Orthorhombic LiLaCdP2 from first principles

The formula and the starting structure were drawn at random, so another structure may well be more stable.

How was it computed?
PBEsol: plane-wave DFT (VASP), gave the structure
MACE-MPA-0: machine-learned potential, relaxed for itself

Computing times, on virtual CPUs of a shared server
Method | k-points | One run
PBEsol (VASP) | 10×9×7 | 4 min on 1 CPU
r2SCAN (VASP) | 10×9×7 | 4.3 min on 4 CPUs
MACE-MPA-0 | n/a | under 1 s on 1 CPU
One run is the wall time to compute the 5-atom cell from scratch, at fixed geometry with those k-points, plus any analysis of its bands, orbitals and charges, which differs between methods.

The density of states is a broadened average over interpolated bands, and can be 20% or more from the value at the Fermi level itself. The formation energy's elemental references include orthorhombic P. The k-mesh alone can make changes of about 3% in the density of states, so its trend here is hardly resolved.

Where are the atoms?
The crystal is orthorhombic (Pmmm). Its primitive cell in extended XYZ format, in Å:
5
Lattice="3.9864 0 0 0 4.0792 0 0 0 5.889" pbc="T T T"
Li 1.993 2.04 0
P 0 2.04 4.11
P 0 2.04 1.779
Cd 0 0 0
La 1.993 0 2.945

What is known of its stability?
At 0 K, MACE-MPA-0 finds a vibration that is very soft or unstable.

What does the calculation predict?
Property | PBEsol | MACE-MPA-0
Formation energy (eV/atom) | −0.798 | −0.743
Volume per atom (Å³) | 19.15 | 20.27
Bulk modulus (GPa) | n/a | 62
Density of states at E_F (states/eV per atom) | 0.22 | n/a

It has no band gap in PBEsol. With 13×12×9 k-points in place of 10×9×7, PBEsol gives a density of states at E_F of 0.26 states/eV per atom.